Relaxed structures from a DFT study of these cases:
- tricarbonyl(trimethylenemethane)ruthenium adsorbed on a full inhibitor layer of acetylacetone (enol) (bound by Hacac + OH* → C5H7O2* + H2O; 2.0 per nm²) on amorphous TiO2 with 4.1 OH per nm²
- the reaction O-H* + Ru(tmm)(CO)3 → O-Ru(CO)3(tmm·H)* (Ru(tmm)(CO)3 = tricarbonyl(trimethylenemethane)ruthenium) at a full inhibitor layer of acetylacetone (enol) (bound by Hacac + OH* → C5H7O2* + H2O; 2.0 per nm²) on amorphous TiO2 with 4.1 OH per nm²
- the reaction [C5H7O2]* + Ru(tmm)(CO)3 → [C5H7O2]Ru(tmm)(CO)2* + CO (Ru(tmm)(CO)3 = tricarbonyl(trimethylenemethane)ruthenium) at a full inhibitor layer of acetylacetone (enol) (bound by Hacac + OH* → C5H7O2* + H2O; 2.0 per nm²) on amorphous TiO2 with 4.1 OH per nm²
- the reaction Ru(tmm)(CO)3 → Ru(tmm)(CO)2* + CO (Ru(tmm)(CO)3 = tricarbonyl(trimethylenemethane)ruthenium) at a full inhibitor layer of acetylacetone (enol) (bound by Hacac + OH* → C5H7O2* + H2O; 2.0 per nm²) on amorphous TiO2 with 4.1 OH per nm²
- tricarbonyl(trimethylenemethane)ruthenium adsorbed on a full inhibitor layer of acetylacetone (enol) (bound by Hacac + OH* → C5H7O2* + H2O; 2.0 per nm²), less one molecule per cell, on amorphous TiO2 with 4.1 OH per nm²
- the reaction O-H* + Ru(tmm)(CO)3 → O-Ru(CO)3(tmm·H)* (Ru(tmm)(CO)3 = tricarbonyl(trimethylenemethane)ruthenium) at a full inhibitor layer of acetylacetone (enol) (bound by Hacac + OH* → C5H7O2* + H2O; 2.0 per nm²), less one molecule per cell, on amorphous TiO2 with 4.1 OH per nm²
- the reaction Ru(tmm)(CO)3 → Ru(tmm)(CO)2* + CO (Ru(tmm)(CO)3 = tricarbonyl(trimethylenemethane)ruthenium) at a full inhibitor layer of acetylacetone (enol) (bound by Hacac + OH* → C5H7O2* + H2O; 2.0 per nm²), less one molecule per cell, on amorphous TiO2 with 4.1 OH per nm²
- the reaction [C5H7O2]* + Ru(tmm)(CO)3 → [C5H7O2]Ru(tmm)(CO)2* + CO (Ru(tmm)(CO)3 = tricarbonyl(trimethylenemethane)ruthenium) at a full inhibitor layer of acetylacetone (enol) (bound by Hacac + OH* → C5H7O2* + H2O; 2.0 per nm²), less one molecule per cell, on amorphous TiO2 with 4.1 OH per nm²

They can include metastable forms and reference structures, such as a clean host or a free molecule. Learned potentials proposed many of the starting structures, and made any amorphous part.

A slab (C17H24O80RuTi36), relaxed in r2SCAN+rVV10 with the first 47 atoms held:
158
Lattice="13 0 0 -6.5 11.2583 0 0 0 30" pbc="T T F"
O 7.145 3.862 6
O -3.152 5.491 6.403
O 4.19 3.112 6.476
O 3.922 0.177 6.751
Ti 8.773 4.061 6.781
O -2.293 8.465 6.923
O 9.6 2.466 7.042
Ti 5.65 3.967 7.07
Ti -2.344 6.75 7.475
Ti 3.905 1.723 7.724
O 5.365 5.664 7.66
Ti -2.189 10.043 7.885
O -0.652 6.258 7.987
Ti 9.406 1.253 8.396
O 8.118 4.448 8.43
O 4.618 8.38 8.356
O 4.009 11.092 8.418
O 5.609 2.754 8.466
O 7.615 0.843 8.588
O 2.293 1.978 8.579
O -0.467 9.516 8.633
O -3.709 9.711 8.83
Ti 5.281 6.845 9.042
O 4.681 0.531 9.054
O -3.212 6.684 9.059
O 7.301 7.459 9.077
O 1.489 4.777 9.332
O 6.505 10.214 9.357
Ti 4.756 9.804 9.48
Ti 6.247 1.338 9.596
Ti 8.244 5.801 9.605
Ti 0.101 5.889 9.558
Ti -5.105 9.102 9.731
O 9.809 2.031 9.945
O 3.756 6.204 9.909
Ti 1.299 1.832 10.098
Ti 0.307 9.35 10.187
O 2.165 9.78 10.227
O -0.526 1.768 10.281
O 6.402 5.481 10.282
O 0.693 7.411 10.531
Ti 2.87 4.807 10.566
O -1.097 5.112 10.661
O 4.293 3.589 10.766
O 5.373 8.192 10.752
O -0.17 11.157 10.923
O 1.778 0.325 10.963
O 6.785 2.569 11.089
Ti 10.99 1.436 11.2
O 8.905 5.042 11.159
O 1.803 3.088 11.339
O -1.405 8.989 11.253
O 4.384 10.743 11.266
Ti 5.804 4.258 11.44
O -4.394 8.767 11.432
Ti -2.45 4.965 11.842
Ti 2.676 10.11 11.949
O 1.937 5.523 12.1
O 8.778 0.713 12.175
O 10.705 3.07 12.16
O 4.65 5.578 12.303
Ti 1.497 7.303 12.306
O 3.109 8.134 12.325
Ti -2.837 8.591 12.334
Ti 5.069 7.496 12.365
O 0.924 9.343 12.401
O -2.451 6.776 12.531
Ti -0.754 10.394 12.634
Ti 2.15 0.091 12.743
Ti 7.465 1.822 12.675
O -2.698 10.613 12.744
O 6.786 6.965 12.994
O 11.926 1.207 13.109
Ti 1.865 3.411 13.207
O 6.283 3.933 13.346
O 5.498 9.031 13.356
O 6.26 0.724 13.473
O 2.158 1.667 13.581
O -5.566 10.355 13.658
O -2.195 4.779 13.805
Ti -1.457 3.026 13.891
O 0.508 6.877 13.908
O -1.169 9.06 13.901
Ti 5.444 10.811 13.905
O 0.262 3.685 13.98
H 0.274 5.94 14.022
Ti 7.268 8.343 14.031
O 3.516 10.472 14.002
O 8.36 2.657 14.103
Ti 4.747 5.024 14.14
O -3.824 8.173 14.067
O 3.237 4.058 14.215
Ti -2.943 6.467 14.427
O 4.407 6.819 14.442
H 7.138 0.366 14.873
Ti 7.429 4.218 15.046
O 8.534 5.611 15.029
O 1.406 8.98 15.153
Ti -0.317 8.237 15.311
O 10.762 2.447 15.395
O 7.897 0.364 15.493
O -1.716 6.965 15.589
Ti 2.731 10.052 15.607
O 5.856 4.902 15.652
O 6.553 8.059 15.664
O 5.727 11.002 15.687
Ti 9.029 1.912 15.767
O -3.556 11.029 15.891
H 6.039 10.186 16.115
Ti 4.859 7.363 16.17
O 3.915 8.85 16.439
O 8.066 3.203 16.52
H 2.218 3.479 16.522
O -0.814 9.769 16.465
O 3.35 6.022 16.622
O 9.784 0.38 16.824
H 10.75 0.38 16.923
H 5.554 0.962 16.992
C -3.817 10.703 16.953
H 1.192 4.796 17.077
O 0.428 7.509 17.11
C 2.059 4.189 17.341
H -3.855 7.701 17.307
C 3.272 5.056 17.441
C -0.111 10.298 17.398
C 6.013 0.423 17.819
O 5.516 6.729 17.913
C 1.006 8.202 17.995
C 0.899 9.608 18.07
H 6.88 0.971 18.188
H 7.551 7.577 18.215
C -4.435 7.948 18.189
H 1.878 3.627 18.257
C 4.272 4.784 18.388
H -1.889 8.604 18.351
H 5.282 0.352 18.629
C 5.354 5.629 18.569
Ru -4.288 10.124 18.727
C 6.852 10.532 18.651
O 5.724 10.735 18.699
H 2.868 7.569 18.777
H 1.428 10.122 18.861
H 4.176 3.911 19.017
H 7.34 5.077 19.009
C 1.809 7.493 19.042
H 1.533 6.442 19.083
C -2.475 8.878 19.218
C -3.736 8.231 19.4
C 2.734 0.467 19.619
C 6.422 5.304 19.56
H 1.679 7.956 20.02
H -1.929 9.221 20.089
O 3.076 1.424 20.153
H 6.157 4.448 20.177
H 6.634 6.168 20.191
C -4.53 8.75 20.472
H 7.455 8.394 20.593
H -4.032 9.084 21.374

A slab (C17H24O80RuTi36), relaxed in r2SCAN+rVV10 with the first 47 atoms held:
158
Lattice="13 0 0 -6.5 11.2583 0 0 0 30" pbc="T T F"
O 7.145 3.862 6
O -3.152 5.491 6.403
O 4.19 3.112 6.476
O 3.922 0.177 6.751
Ti 8.773 4.061 6.781
O -2.293 8.465 6.923
O 9.6 2.466 7.042
Ti 5.65 3.967 7.07
Ti -2.344 6.75 7.475
Ti 3.905 1.723 7.724
O 5.365 5.664 7.66
Ti -2.189 10.043 7.885
O -0.652 6.258 7.987
Ti 9.406 1.253 8.396
O 8.118 4.448 8.43
O 4.618 8.38 8.356
O 4.009 11.092 8.418
O 5.609 2.754 8.466
O 7.615 0.843 8.588
O 2.293 1.978 8.579
O -0.467 9.516 8.633
O -3.709 9.711 8.83
Ti 5.281 6.845 9.042
O 4.681 0.531 9.054
O -3.212 6.684 9.059
O 7.301 7.459 9.077
O 1.489 4.777 9.332
O 6.505 10.214 9.357
Ti 4.756 9.804 9.48
Ti 6.247 1.338 9.596
Ti 8.244 5.801 9.605
Ti 0.101 5.889 9.558
Ti -5.105 9.102 9.731
O 9.809 2.031 9.945
O 3.756 6.204 9.909
Ti 1.299 1.832 10.098
Ti 0.307 9.35 10.187
O 2.165 9.78 10.227
O -0.526 1.768 10.281
O 6.402 5.481 10.282
O 0.693 7.411 10.531
Ti 2.87 4.807 10.566
O -1.097 5.112 10.661
O 4.293 3.589 10.766
O 5.373 8.192 10.752
O -0.17 11.157 10.923
O 1.778 0.325 10.963
O 6.78 2.569 11.09
Ti 10.99 1.431 11.197
O 8.903 5.036 11.155
O 1.804 3.082 11.347
O -1.404 8.992 11.253
O 4.38 10.741 11.257
Ti 5.801 4.263 11.445
O -4.407 8.783 11.445
Ti -2.45 4.959 11.836
Ti 2.68 10.108 11.946
O 1.943 5.522 12.1
O 8.779 0.706 12.177
O 10.703 3.062 12.16
O 4.653 5.587 12.31
Ti 1.504 7.303 12.306
O 3.115 8.139 12.335
Ti -2.838 8.588 12.33
Ti 5.08 7.505 12.369
O 0.928 9.34 12.4
O -2.458 6.772 12.515
Ti -0.747 10.383 12.64
Ti 2.16 0.098 12.742
Ti 7.458 1.81 12.67
O -2.697 10.608 12.755
O 6.797 6.977 12.975
O 11.941 1.197 13.096
Ti 1.887 3.408 13.217
O 6.278 3.939 13.349
O 5.529 9.062 13.332
O 6.258 0.714 13.478
O 2.217 1.666 13.596
O -5.537 10.388 13.718
O -2.165 4.781 13.792
Ti -1.445 3.022 13.882
O 0.52 6.876 13.907
O -1.159 9.055 13.907
Ti 5.453 10.826 13.929
O 0.284 3.661 13.986
H 0.286 5.939 14.021
Ti 7.297 8.365 13.999
O 3.531 10.489 14.019
O 8.342 2.643 14.101
O -3.8 8.178 14.061
O 3.238 4.085 14.236
Ti 4.755 5.042 14.152
Ti -2.932 6.462 14.418
O 4.432 6.84 14.453
H 7.124 0.36 14.899
Ti 7.433 4.213 15.041
O 8.548 5.598 15.002
O 1.404 8.98 15.165
Ti -0.318 8.221 15.326
O 10.748 2.444 15.364
O 7.881 0.36 15.521
O -1.697 6.937 15.576
O 6.607 8.072 15.627
Ti 2.725 10.057 15.612
O 5.873 4.905 15.657
O 5.728 11.12 15.706
Ti 9.023 1.908 15.765
Ti 4.917 7.417 16.164
H 6.189 10.448 16.232
O 3.945 8.882 16.422
O 8.072 3.203 16.519
O -0.842 9.71 16.511
H 2.604 3.429 16.706
O 3.523 6.033 16.724
H -4.554 10.945 16.716
O 9.81 0.39 16.816
H 10.785 0.397 16.785
H 5.562 0.903 17.041
O 0.455 7.452 17.093
H 1.477 4.658 17.247
H -5.11 9.257 17.214
C -0.131 10.228 17.444
C 2.395 4.134 17.518
C -4.759 10.239 17.514
C 3.529 5.104 17.591
C 6.011 0.357 17.87
O -0.456 2.385 17.864
O 5.689 6.928 17.919
C 1.006 8.132 18.003
C 0.884 9.537 18.102
H 6.885 0.891 18.239
H 2.969 1.181 18.374
C -0.09 1.429 18.371
H 2.261 3.58 18.446
C 4.53 4.979 18.564
H 5.276 0.299 18.678
C 5.55 5.914 18.693
C -4.037 10.363 18.737
H 2.859 7.525 18.82
H 1.409 10.04 18.904
C 2.752 0.448 19.141
H 1.541 6.358 19.061
C 1.797 7.415 19.052
H 4.479 4.161 19.267
H 7.554 5.697 19.326
C 5.488 10.093 19.276
Ru -5.9 11.135 19.263
O 4.529 9.48 19.389
H -4.819 8.506 19.52
C 6.567 5.802 19.782
C -4.464 9.493 19.788
H 1.633 7.853 20.036
H 3.211 0.616 20.108
H 6.379 4.956 20.438
H 6.574 6.726 20.366
H -4.018 9.597 20.77
C 0.34 0.535 21.03
O 0.236 0.925 22.101

A slab (C17H24O80RuTi36), relaxed in r2SCAN+rVV10 with the first 47 atoms held:
158
Lattice="13 0 0 -6.5 11.2583 0 0 0 30" pbc="T T F"
O 7.145 3.862 6
O -3.152 5.491 6.403
O 4.19 3.112 6.476
O 3.922 0.177 6.751
Ti 8.773 4.061 6.781
O -2.293 8.465 6.923
O 9.6 2.466 7.042
Ti 5.65 3.967 7.07
Ti -2.344 6.75 7.475
Ti 3.905 1.723 7.724
O 5.365 5.664 7.66
Ti -2.189 10.043 7.885
O -0.652 6.258 7.987
Ti 9.406 1.253 8.396
O 8.118 4.448 8.43
O 4.618 8.38 8.356
O 4.009 11.092 8.418
O 5.609 2.754 8.466
O 7.615 0.843 8.588
O 2.293 1.978 8.579
O -0.467 9.516 8.633
O -3.709 9.711 8.83
Ti 5.281 6.845 9.042
O 4.681 0.531 9.054
O -3.212 6.684 9.059
O 7.301 7.459 9.077
O 1.489 4.777 9.332
O 6.505 10.214 9.357
Ti 4.756 9.804 9.48
Ti 6.247 1.338 9.596
Ti 8.244 5.801 9.605
Ti 0.101 5.889 9.558
Ti -5.105 9.102 9.731
O 9.809 2.031 9.945
O 3.756 6.204 9.909
Ti 1.299 1.832 10.098
Ti 0.307 9.35 10.187
O 2.165 9.78 10.227
O -0.526 1.768 10.281
O 6.402 5.481 10.282
O 0.693 7.411 10.531
Ti 2.87 4.807 10.566
O -1.097 5.112 10.661
O 4.293 3.589 10.766
O 5.373 8.192 10.752
O -0.17 11.157 10.923
O 1.778 0.325 10.963
O 6.785 2.569 11.088
Ti 10.99 1.437 11.201
O 8.906 5.043 11.159
O 1.802 3.088 11.339
O -1.404 8.989 11.254
O 4.384 10.744 11.266
Ti 5.804 4.258 11.44
O -4.394 8.767 11.432
Ti -2.45 4.966 11.842
Ti 2.674 10.113 11.95
O 1.938 5.523 12.1
O 8.777 0.714 12.175
O 10.705 3.071 12.16
O 4.651 5.577 12.304
Ti 1.498 7.303 12.305
O 3.11 8.133 12.325
Ti -2.837 8.591 12.334
Ti 5.068 7.496 12.365
O 0.924 9.343 12.401
O -2.451 6.776 12.532
Ti -0.753 10.396 12.633
Ti 2.151 0.091 12.743
Ti 7.464 1.825 12.676
O -2.697 10.613 12.744
O 6.787 6.964 12.994
O 11.926 1.207 13.109
Ti 1.865 3.411 13.207
O 6.285 3.93 13.345
O 5.499 9.03 13.354
O 6.259 0.725 13.472
O 2.157 1.667 13.58
O -5.565 10.355 13.657
O -2.195 4.78 13.806
Ti -1.457 3.026 13.892
O 0.506 6.877 13.907
O -1.168 9.062 13.903
Ti 5.443 10.81 13.903
O 0.262 3.686 13.98
H 0.274 5.94 14.022
Ti 7.269 8.343 14.03
O 3.516 10.471 13.999
O 8.362 2.657 14.104
Ti 4.747 5.024 14.141
O -3.824 8.174 14.068
O 3.238 4.057 14.216
Ti -2.944 6.468 14.428
O 4.407 6.818 14.445
H 7.14 0.364 14.87
Ti 7.43 4.217 15.047
O 8.534 5.611 15.03
O 1.408 8.977 15.153
Ti -0.318 8.235 15.311
O 10.763 2.446 15.396
O 7.899 0.362 15.49
O -1.716 6.966 15.59
Ti 2.732 10.051 15.605
O 5.858 4.9 15.652
O 6.554 8.06 15.663
O 5.727 10.997 15.686
Ti 9.03 1.91 15.768
O -3.542 11.056 15.881
H 6.043 10.181 16.111
Ti 4.861 7.364 16.171
O 3.914 8.849 16.441
O 8.066 3.202 16.521
O -0.809 9.764 16.474
H 2.295 3.426 16.555
O 3.367 6.009 16.631
O 9.781 0.378 16.826
H 10.745 0.379 16.936
C -3.809 10.751 16.948
H 5.595 0.964 16.998
H 1.235 4.739 17.053
O 0.432 7.497 17.107
H -3.888 7.761 17.343
C 2.106 4.154 17.351
C -0.099 10.288 17.404
C 3.303 5.045 17.453
C 6.033 0.414 17.83
O 5.523 6.749 17.919
C 1.013 8.187 17.992
C 0.911 9.594 18.07
H 6.897 0.95 18.22
C -4.465 8.027 18.221
H 1.917 3.613 18.277
H 7.517 7.666 18.252
C 4.302 4.793 18.406
H -1.912 8.66 18.381
H 5.284 0.343 18.623
C 5.37 5.656 18.588
C 6.85 10.647 18.649
Ru -4.296 10.209 18.731
O 5.727 10.874 18.694
H 2.875 7.581 18.796
H 1.444 10.103 18.862
H 4.215 3.924 19.042
C 1.813 7.474 19.039
H 7.367 5.173 19.067
H 1.56 6.417 19.055
C -2.498 8.951 19.243
C -3.766 8.319 19.43
C 2.744 0.553 19.608
C 6.43 5.364 19.598
H 1.654 7.915 20.023
O 3.1 1.515 20.126
H -1.951 9.3 20.111
H 6.182 4.499 20.209
H 6.597 6.235 20.235
C -4.558 8.86 20.493
H 7.422 8.515 20.614
H -4.062 9.201 21.393

A slab (C17H24O80RuTi36), relaxed in r2SCAN+rVV10 with the first 47 atoms held:
158
Lattice="13 0 0 -6.5 11.2583 0 0 0 30" pbc="T T F"
O 7.145 3.862 6
O -3.152 5.491 6.403
O 4.19 3.112 6.476
O 3.922 0.177 6.751
Ti 8.773 4.061 6.781
O -2.293 8.465 6.923
O 9.6 2.466 7.042
Ti 5.65 3.967 7.07
Ti -2.344 6.75 7.475
Ti 3.905 1.723 7.724
O 5.365 5.664 7.66
Ti -2.189 10.043 7.885
O -0.652 6.258 7.987
Ti 9.406 1.253 8.396
O 8.118 4.448 8.43
O 4.618 8.38 8.356
O 4.009 11.092 8.418
O 5.609 2.754 8.466
O 7.615 0.843 8.588
O 2.293 1.978 8.579
O -0.467 9.516 8.633
O -3.709 9.711 8.83
Ti 5.281 6.845 9.042
O 4.681 0.531 9.054
O -3.212 6.684 9.059
O 7.301 7.459 9.077
O 1.489 4.777 9.332
O 6.505 10.214 9.357
Ti 4.756 9.804 9.48
Ti 6.247 1.338 9.596
Ti 8.244 5.801 9.605
Ti 0.101 5.889 9.558
Ti -5.105 9.102 9.731
O 9.809 2.031 9.945
O 3.756 6.204 9.909
Ti 1.299 1.832 10.098
Ti 0.307 9.35 10.187
O 2.165 9.78 10.227
O -0.526 1.768 10.281
O 6.402 5.481 10.282
O 0.693 7.411 10.531
Ti 2.87 4.807 10.566
O -1.097 5.112 10.661
O 4.293 3.589 10.766
O 5.373 8.192 10.752
O -0.17 11.157 10.923
O 1.778 0.325 10.963
O 6.772 2.575 11.091
Ti 10.992 1.424 11.204
O 8.907 5.038 11.157
O 4.371 10.743 11.241
O -1.4 8.989 11.26
O 1.799 3.08 11.351
O -4.398 8.747 11.426
Ti 5.789 4.28 11.451
Ti -2.447 4.947 11.838
Ti 2.698 10.104 11.942
O 1.93 5.522 12.098
O 8.776 0.692 12.185
O 10.71 3.047 12.165
O 4.633 5.603 12.303
Ti 1.494 7.302 12.306
O 3.105 8.143 12.337
Ti -2.85 8.566 12.328
Ti 5.067 7.548 12.395
O 0.925 9.338 12.403
O -2.431 6.759 12.517
Ti 7.438 1.782 12.648
Ti -0.751 10.359 12.637
Ti 2.161 0.094 12.726
O -2.708 10.579 12.764
O 6.78 6.957 12.968
O 11.943 1.193 13.163
Ti 1.866 3.403 13.221
O 6.239 3.954 13.359
O 5.51 9.039 13.433
O 6.225 0.708 13.467
O 2.196 1.659 13.603
O -5.55 10.353 13.626
O -2.167 4.768 13.788
Ti -1.449 2.986 13.892
O 0.505 6.86 13.906
O -1.154 9.052 13.931
O 0.275 3.653 14.017
H 0.24 5.929 13.995
O -3.809 8.139 14.036
Ti 7.268 8.323 14.006
O 8.307 2.651 14.07
Ti 4.719 5.053 14.139
O 3.567 10.516 14.059
Ti 5.556 10.862 14.135
O 3.208 4.084 14.249
Ti -2.927 6.435 14.414
O 4.391 6.845 14.448
H 7.074 0.342 14.885
Ti 7.385 4.23 15.028
O 8.54 5.577 14.995
O 1.405 8.944 15.166
Ti -0.307 8.2 15.324
H 2.3 0.104 15.407
O 10.701 2.469 15.381
O 7.834 0.345 15.505
O -1.696 6.922 15.582
O 6.636 7.966 15.649
Ti 2.72 10.058 15.582
Ti 8.958 1.913 15.712
O 5.833 4.941 15.656
H -4.391 9.614 15.749
O 5.944 11.187 15.808
Ti 4.908 7.423 16.145
H -2.877 10.412 16.096
C -3.964 10.547 16.085
O 3.976 8.926 16.405
O 8.001 3.184 16.497
O -0.874 9.732 16.477
H 10.764 0.432 16.626
H 2.019 3.848 16.559
O 9.796 0.401 16.745
O 3.382 6.153 16.675
H 5.467 0.945 16.944
H 2.467 1.678 17.103
O 0.423 7.522 17.166
H 1.17 5.126 17.396
C -0.221 10.288 17.426
C 2.014 4.438 17.48
C 3.281 5.228 17.534
C -4.385 10.867 17.463
C 5.84 0.407 17.815
C -0.793 2.042 17.814
H 7.83 8.904 17.808
Ru -0.029 0.261 17.918
C 2.144 0.966 17.852
O 5.582 6.854 17.92
O -1.121 3.12 17.972
C 0.952 8.24 18.061
C 0.789 9.64 18.134
H 6.652 0.97 18.273
H 1.889 3.783 18.341
C -4.994 9.873 18.263
H 5.024 0.326 18.54
C 4.283 4.964 18.48
C 4.974 10.436 18.52
C 5.388 5.796 18.621
H 2.809 7.545 18.792
H 2.35 1.259 18.876
H 1.279 10.174 18.936
H 7.35 5.196 19.092
C 1.768 7.571 19.125
H 4.171 4.125 19.152
O 4.237 9.858 19.169
H 1.43 6.548 19.276
H -4.871 9.869 19.34
C 6.45 5.502 19.632
C 0.226 0.593 19.71
H 1.734 8.123 20.062
H 6.696 6.409 20.186
H 6.161 4.709 20.318
O 0.359 0.809 20.827

A slab (C17H24O80RuTi36), relaxed in r2SCAN+rVV10 with the first 47 atoms held:
158
Lattice="13 0 0 -6.5 11.2583 0 0 0 30" pbc="T T F"
O 7.145 3.862 6
O -3.152 5.491 6.403
O 4.19 3.112 6.476
O 3.922 0.177 6.751
Ti 8.773 4.061 6.781
O -2.293 8.465 6.923
O 9.6 2.466 7.042
Ti 5.65 3.967 7.07
Ti -2.344 6.75 7.475
Ti 3.905 1.723 7.724
O 5.365 5.664 7.66
Ti -2.189 10.043 7.885
O -0.652 6.258 7.987
Ti 9.406 1.253 8.396
O 8.118 4.448 8.43
O 4.618 8.38 8.356
O 4.009 11.092 8.418
O 5.609 2.754 8.466
O 7.615 0.843 8.588
O 2.293 1.978 8.579
O -0.467 9.516 8.633
O -3.709 9.711 8.83
Ti 5.281 6.845 9.042
O 4.681 0.531 9.054
O -3.212 6.684 9.059
O 7.301 7.459 9.077
O 1.489 4.777 9.332
O 6.505 10.214 9.357
Ti 4.756 9.804 9.48
Ti 6.247 1.338 9.596
Ti 8.244 5.801 9.605
Ti 0.101 5.889 9.558
Ti -5.105 9.102 9.731
O 9.809 2.031 9.945
O 3.756 6.204 9.909
Ti 1.299 1.832 10.098
Ti 0.307 9.35 10.187
O 2.165 9.78 10.227
O -0.526 1.768 10.281
O 6.402 5.481 10.282
O 0.693 7.411 10.531
Ti 2.87 4.807 10.566
O -1.097 5.112 10.661
O 4.293 3.589 10.766
O 5.373 8.192 10.752
O -0.17 11.157 10.923
O 1.778 0.325 10.963
O 6.771 2.575 11.091
Ti 10.992 1.424 11.204
O 8.907 5.038 11.157
O 4.371 10.742 11.241
O -1.4 8.988 11.26
O 1.799 3.08 11.35
O -4.399 8.746 11.426
Ti 5.789 4.28 11.451
Ti -2.447 4.946 11.838
Ti 2.698 10.104 11.942
O 1.93 5.522 12.098
O 8.776 0.692 12.185
O 10.71 3.046 12.166
O 4.633 5.602 12.303
Ti 1.494 7.302 12.307
O 3.105 8.143 12.337
Ti -2.85 8.566 12.327
Ti 5.067 7.548 12.394
O 0.925 9.338 12.404
O -2.431 6.759 12.516
Ti 7.437 1.782 12.649
Ti -0.751 10.359 12.638
Ti 2.161 0.094 12.726
O -2.709 10.578 12.764
O 6.781 6.957 12.967
O 11.943 1.192 13.164
Ti 1.866 3.403 13.221
O 6.24 3.953 13.359
O 5.51 9.039 13.433
O 6.225 0.708 13.468
O 2.196 1.659 13.603
O -5.549 10.352 13.626
O -2.166 4.768 13.788
Ti -1.449 2.986 13.893
O 0.505 6.861 13.907
O -1.153 9.053 13.932
O 0.275 3.651 14.017
H 0.236 5.931 13.995
O -3.809 8.139 14.036
Ti 7.269 8.323 14.006
O 8.307 2.65 14.071
Ti 4.719 5.053 14.139
O 3.568 10.516 14.058
Ti 5.556 10.861 14.135
O 3.208 4.083 14.249
Ti -2.927 6.435 14.414
O 4.391 6.844 14.447
H 7.074 0.34 14.889
Ti 7.385 4.229 15.029
O 8.54 5.576 14.994
O 1.405 8.944 15.169
Ti -0.307 8.201 15.325
H 2.294 0.121 15.407
O 10.701 2.469 15.382
O 7.834 0.343 15.508
O -1.697 6.922 15.581
O 6.637 7.964 15.649
Ti 2.722 10.058 15.581
Ti 8.958 1.912 15.713
O 5.834 4.943 15.656
H -4.365 9.624 15.734
O 5.945 11.185 15.808
Ti 4.91 7.422 16.145
H -2.867 10.447 16.09
C -3.956 10.563 16.079
O 3.978 8.925 16.402
O 8.001 3.184 16.497
O -0.875 9.729 16.481
H 10.765 0.43 16.626
H 2.032 3.842 16.558
O 9.798 0.399 16.745
O 3.386 6.151 16.677
H 5.521 0.958 16.946
H 2.462 1.682 17.12
O 0.423 7.515 17.164
H 1.176 5.118 17.391
C -0.228 10.279 17.438
C 2.021 4.433 17.479
C 3.286 5.226 17.536
C -4.383 10.865 17.46
C 5.832 0.398 17.828
C -0.799 2.027 17.827
H 7.839 8.895 17.788
Ru -0.03 0.248 17.92
C 2.141 0.96 17.862
O 5.581 6.86 17.924
O -1.13 3.103 17.989
C 0.943 8.228 18.068
C 0.774 9.627 18.151
H 6.622 0.94 18.345
H 1.896 3.777 18.34
C -4.988 9.862 18.25
H 4.969 0.316 18.496
C 4.286 4.968 18.486
C 4.974 10.417 18.515
C 5.386 5.806 18.631
H 2.794 7.526 18.808
H 2.345 1.245 18.889
H 1.259 10.156 18.96
H 7.355 5.25 19.131
C 1.751 7.551 19.133
H 4.174 4.131 19.161
O 4.236 9.84 19.163
H 1.41 6.528 19.275
H -4.867 9.85 19.328
C 0.226 0.57 19.714
C 6.437 5.527 19.657
H 1.711 8.098 20.074
H 6.649 6.434 20.225
H 6.155 4.72 20.33
O 0.354 0.777 20.834
